Relaxed structures: WSi2 on Si(001), with segregated Sb

The contact is strained to fit the semiconductor's face, in one or more orientations, and the learned potential PET-MAD chose the terminations. DFT then relaxed each cell, with the semiconductor's middle held.

A periodic cell with two interfaces (Sb2Si154W30), relaxed in r2SCAN:
186
Lattice="-7.6929 0 0 -3.8464 -11.5393 0 -3.8285 -1.9401 36.1245" pbc="T T T"
Si -7.693 -9.616 0.68
Si -3.846 -9.616 0.68
Si -7.693 -5.77 0.68
Si -3.846 -5.77 0.68
Si -7.693 -1.923 0.68
Si -3.846 -1.923 0.68
Si -9.616 -9.616 2.04
Si -5.77 -9.616 2.04
Si -9.616 -5.77 2.04
Si -5.77 -5.77 2.04
Si -5.77 -1.923 2.04
Si -1.923 -1.923 2.04
Si -9.616 -11.539 3.4
Si -5.77 -11.539 3.4
Si -9.616 -7.693 3.4
Si -5.77 -7.693 3.4
Si -5.77 -3.846 3.4
Si -1.923 -3.846 3.4
Si -11.539 -11.539 4.76
Si -7.693 -11.539 4.76
Si -7.693 -7.693 4.76
Si -3.846 -7.693 4.76
Si -7.693 -3.846 4.76
Si -3.846 -3.846 4.76
Si -3.863 -9.61 6.04
Si -7.66 -9.608 6.109
Si -7.727 -1.919 6.124
Si -3.812 -1.923 6.142
Si -7.691 -5.781 6.165
Si -3.843 -5.781 6.15
Si -9.658 -9.472 7.344
Si -5.703 -9.6 7.441
Si -5.783 -2.072 7.428
Si -9.624 -5.78 7.549
Si -5.754 -5.827 7.543
Si -1.908 -1.894 7.572
Sb -9.601 -11.502 8.886
Si -5.742 -11.442 8.878
Si -5.742 -7.768 8.898
Si -9.613 -7.729 8.91
Si -5.78 -3.902 8.906
Si -9.617 -3.842 8.903
Si -7.675 -8.314 10.164
Si -7.538 -10.767 10.253
Si -3.836 -8.024 10.338
Si -3.849 -3.969 10.261
Si -7.7 -3.704 10.279
Si -11.661 -11.202 10.447
Si -8.969 -5.003 12.325
Si -6.41 -4.996 12.334
Si -5.116 -2.592 12.316
Si -2.571 -2.605 12.328
Si -10.208 -11.894 12.392
Si -5.186 -11.926 12.417
W -11.534 -9.567 12.409
Si -8.971 -9.563 12.391
Si -6.404 -9.552 12.408
Si -10.212 -7.238 12.371
Si -5.167 -7.236 12.358
W -7.686 -2.61 12.443
W -7.687 -11.852 12.515
W -7.69 -7.279 12.495
W -3.843 -4.986 12.451
Si -10.251 -9.568 14.641
Si -5.121 -9.569 14.642
Si -8.965 -7.264 14.65
Si -6.41 -7.264 14.648
W -3.841 -7.272 14.643
Si -10.243 -4.952 14.629
Si -5.132 -4.954 14.63
W -7.688 -4.931 14.641
Si -8.978 -2.651 14.628
W -3.842 -2.667 14.643
Si -6.397 -2.647 14.624
W -11.535 -11.866 14.652
Si -8.967 -11.871 14.662
Si -6.413 -11.872 14.666
W -7.688 -9.568 14.694
Si -12.806 -11.88 16.924
Si -10.261 -11.881 16.925
W -7.688 -11.887 16.936
W -11.534 -9.568 16.928
Si -8.959 -9.565 16.927
Si -6.417 -9.568 16.926
Si -10.262 -7.256 16.923
Si -5.113 -7.256 16.923
W -7.687 -7.25 16.934
Si -8.961 -4.951 16.917
Si -6.414 -4.952 16.916
W -3.841 -4.953 16.925
W -7.688 -2.646 16.926
Si -5.115 -2.648 16.917
Si -2.567 -2.648 16.917
W -11.534 -11.886 19.182
Si -8.959 -11.88 19.193
Si -6.415 -11.881 19.191
Si -10.263 -9.567 19.194
W -7.687 -9.567 19.192
Si -5.112 -9.565 19.193
Si -8.96 -7.256 19.198
Si -6.415 -7.256 19.198
W -11.534 -7.25 19.187
Si -10.261 -4.951 19.204
W -7.687 -4.953 19.194
Si -5.114 -4.951 19.202
Si -8.962 -2.648 19.202
Si -6.413 -2.648 19.202
W -3.841 -2.646 19.193
Si -10.259 -11.871 21.448
W -11.534 -9.567 21.427
Si -12.813 -11.871 21.453
W -7.687 -11.866 21.465
Si -8.967 -9.569 21.479
Si -6.405 -9.568 21.481
Si -10.257 -7.263 21.475
W -7.687 -7.273 21.478
Si -5.118 -7.264 21.473
Si -8.978 -4.953 21.489
Si -6.396 -4.951 21.489
W -3.841 -4.93 21.48
W -7.688 -2.667 21.475
Si -5.13 -2.65 21.492
Si -10.243 -2.646 21.496
W -11.532 -11.853 23.598
W -11.535 -7.278 23.63
Si -9.037 -11.923 23.689
Si -6.354 -11.893 23.72
Si -12.816 -9.565 23.73
Si -10.248 -9.553 23.715
W -7.687 -9.571 23.714
W -7.688 -4.985 23.666
W -3.838 -2.604 23.679
Si -9.01 -7.237 23.763
Si -6.365 -7.238 23.752
Si -10.252 -4.994 23.785
Si -5.123 -5 23.792
Si -8.959 -2.591 23.802
Si -6.417 -2.603 23.792
Si -7.8 -11.253 25.66
Si -7.673 -8.043 25.784
Si -3.842 -3.731 25.832
Si -11.37 -10.784 25.866
Si -7.684 -3.983 25.86
Si -11.508 -8.33 25.956
Sb -13.434 -11.517 27.235
Si -9.572 -11.461 27.241
Si -9.575 -7.78 27.224
Si -5.755 -7.746 27.211
Si -9.616 -3.918 27.215
Si -5.755 -3.861 27.217
Si -5.74 -1.913 28.55
Si -9.585 -5.841 28.581
Si -5.762 -5.798 28.574
Si -9.532 -9.617 28.677
Si -9.614 -2.088 28.694
Si -5.796 -9.488 28.778
Si -11.489 -9.626 30.013
Si -11.521 -5.797 29.959
Si -7.672 -5.798 29.973
Si -7.642 -1.94 29.981
Si -3.865 -1.936 29.999
Si -7.694 -9.627 30.083
Si -11.521 -11.556 31.365
Si -7.675 -11.556 31.365
Si -11.521 -7.71 31.365
Si -7.675 -7.71 31.365
Si -11.521 -3.863 31.365
Si -7.675 -3.863 31.365
Si -13.445 -11.556 32.725
Si -9.598 -11.556 32.725
Si -9.598 -7.71 32.725
Si -5.752 -7.71 32.725
Si -9.598 -3.863 32.725
Si -5.752 -3.863 32.725
Si -13.445 -9.633 34.085
Si -9.598 -9.633 34.085
Si -9.598 -5.786 34.085
Si -5.752 -5.786 34.085
Si -9.598 -1.94 34.085
Si -5.752 -1.94 34.085
Si -11.521 -9.633 35.444
Si -7.675 -9.633 35.444
Si -11.521 -5.786 35.444
Si -7.675 -5.786 35.444
Si -7.675 -1.94 35.444
Si -3.828 -1.94 35.444

A periodic cell with two interfaces (Sb2Si154W30), relaxed in r2SCAN:
186
Lattice="-7.6929 0 0 -3.8464 -11.5393 0 -1.9486 -0.8058 36.4252" pbc="T T T"
Si -7.693 -9.616 0.68
Si -3.846 -9.616 0.68
Si -7.693 -5.77 0.68
Si -3.846 -5.77 0.68
Si -7.693 -1.923 0.68
Si -3.846 -1.923 0.68
Si -9.616 -9.616 2.04
Si -5.77 -9.616 2.04
Si -9.616 -5.77 2.04
Si -5.77 -5.77 2.04
Si -5.77 -1.923 2.04
Si -1.923 -1.923 2.04
Si -9.616 -11.539 3.4
Si -5.77 -11.539 3.4
Si -9.616 -7.693 3.4
Si -5.77 -7.693 3.4
Si -5.77 -3.846 3.4
Si -1.923 -3.846 3.4
Si -11.539 -11.539 4.76
Si -7.693 -11.539 4.76
Si -7.693 -7.693 4.76
Si -3.846 -7.693 4.76
Si -7.693 -3.846 4.76
Si -3.846 -3.846 4.76
Si -3.847 -5.758 6.05
Si -3.852 -9.627 6.137
Si -7.692 -5.771 6.065
Si -7.69 -9.606 6.154
Si -7.699 -1.937 6.168
Si -3.846 -1.929 6.169
Si -9.631 -5.738 7.372
Si -5.753 -5.746 7.377
Si -9.631 -9.635 7.527
Si -5.757 -9.642 7.543
Si -5.771 -1.963 7.563
Si -1.928 -1.958 7.58
Si -9.773 -7.615 8.749
Si -5.629 -7.621 8.762
Si -9.625 -11.554 8.925
Si -1.901 -3.952 8.895
Si -5.767 -3.95 8.887
Si -5.771 -11.555 8.958
Sb -7.708 -7.114 10.133
Si -3.837 -4.578 10.142
Si -3.848 -6.949 10.157
Si -7.673 -4.29 10.241
Si -11.522 -11.114 10.277
Si -3.877 -0.435 10.273
Si -2.567 -3.422 12.447
Si -9.009 -10.373 12.501
Si -6.415 -10.332 12.486
Si -5.169 -8.151 12.494
Si -10.255 -8.086 12.498
W -3.866 -5.793 12.502
Si -5.17 -3.487 12.48
Si -6.415 -1.192 12.491
Si -1.316 -1.237 12.48
W -11.558 -10.412 12.586
Si -9.008 -5.778 12.578
Si -6.42 -5.764 12.562
W -7.716 -3.5 12.638
W -3.867 -1.155 12.578
W -7.71 -8.072 12.677
Si -12.206 -11.562 14.781
W -9.637 -11.555 14.819
Si -7.069 -11.551 14.782
Si -10.909 -9.257 14.809
Si -8.36 -9.251 14.817
W -5.78 -9.259 14.84
W -9.657 -6.93 14.832
Si -7.07 -6.947 14.809
Si -4.512 -6.938 14.775
Si -8.358 -4.618 14.8
W -5.772 -4.638 14.828
Si -3.224 -4.631 14.768
Si -7.066 -2.322 14.801
Si -4.519 -2.315 14.803
W -1.955 -2.313 14.83
W -11.557 -10.404 17.083
Si -8.997 -10.414 17.079
Si -6.428 -10.394 17.075
Si -10.276 -8.082 17.079
W -7.715 -8.091 17.083
Si -5.148 -8.104 17.073
Si -8.996 -5.797 17.074
Si -6.43 -5.773 17.078
W -3.867 -5.787 17.08
W -7.714 -3.48 17.078
Si -5.151 -3.49 17.079
Si -2.588 -3.469 17.067
Si -6.431 -1.159 17.076
W -3.871 -1.169 17.084
Si -1.308 -1.179 17.067
W -9.641 -11.553 19.337
Si -7.076 -11.564 19.346
Si -12.2 -11.544 19.34
Si -10.92 -9.259 19.344
W -5.787 -9.249 19.336
W -9.638 -6.938 19.342
Si -4.508 -6.928 19.34
Si -8.355 -4.621 19.344
W -5.791 -4.632 19.34
Si -3.228 -4.646 19.342
Si -7.075 -2.336 19.341
Si -4.51 -2.314 19.346
W -1.943 -2.328 19.336
Si -8.351 -9.24 19.352
Si -7.069 -6.95 19.353
W -11.561 -10.402 21.601
Si -8.992 -10.395 21.64
Si -6.435 -10.406 21.639
Si -10.285 -8.095 21.619
W -7.703 -8.104 21.59
Si -5.139 -8.102 21.618
Si -8.993 -5.798 21.621
W -3.886 -5.779 21.593
W -7.694 -3.487 21.587
Si -5.146 -3.479 21.647
Si -2.589 -3.47 21.611
Si -8.991 -1.166 21.604
Si -6.442 -1.16 21.61
W -3.878 -1.158 21.581
Si -6.434 -5.786 21.652
W -1.947 -2.344 23.744
W -9.638 -11.544 23.835
W -5.79 -9.262 23.843
W -9.634 -6.916 23.783
Si -8.342 -4.639 23.847
Si -12.186 -11.583 23.923
Si -7.088 -11.625 23.932
Si -10.935 -9.225 23.928
Si -8.341 -9.18 23.943
Si -4.487 -6.929 23.948
Si -3.237 -4.652 23.856
W -5.792 -4.622 23.92
Si -7.095 -2.33 23.915
Si -4.488 -2.266 23.935
Si -7.091 -6.996 23.967
Si -9.663 -10.846 26.146
Si -5.768 -9.986 26.148
Si -9.66 -6.129 26.181
Si -5.799 -5.841 26.281
Si -5.788 -3.472 26.268
Sb -9.624 -3.306 26.288
Si -11.559 -10.406 27.499
Si -7.72 -10.406 27.465
Si -7.739 -6.47 27.527
Si -3.871 -6.47 27.538
Si -7.56 -2.803 27.673
Si -4.009 -2.801 27.665
Si -7.714 -8.463 28.844
Si -11.564 -8.457 28.861
Si -7.705 -0.785 28.897
Si -3.885 -0.778 28.881
Si -7.701 -4.683 29.049
Si -3.886 -4.675 29.05
Si -9.636 -8.485 30.256
Si -5.797 -8.493 30.256
Si -5.791 -0.795 30.288
Si -1.952 -0.816 30.27
Si -9.64 -4.651 30.36
Si -5.794 -4.663 30.375
Si -9.642 -10.422 31.665
Si -5.795 -10.422 31.665
Si -9.641 -6.576 31.665
Si -5.795 -6.576 31.665
Si -9.642 -2.729 31.665
Si -5.795 -2.729 31.665
Si -11.565 -10.422 33.025
Si -7.718 -10.422 33.025
Si -7.718 -6.576 33.025
Si -3.872 -6.576 33.025
Si -7.718 -2.729 33.025
Si -3.872 -2.729 33.025
Si -11.565 -8.499 34.385
Si -7.718 -8.499 34.385
Si -7.718 -4.652 34.385
Si -3.872 -4.652 34.385
Si -7.718 -0.806 34.385
Si -3.872 -0.806 34.385
Si -9.642 -8.499 35.745
Si -5.795 -8.499 35.745
Si -9.642 -4.652 35.745
Si -5.795 -4.652 35.745
Si -5.795 -0.806 35.745
Si -1.949 -0.806 35.745
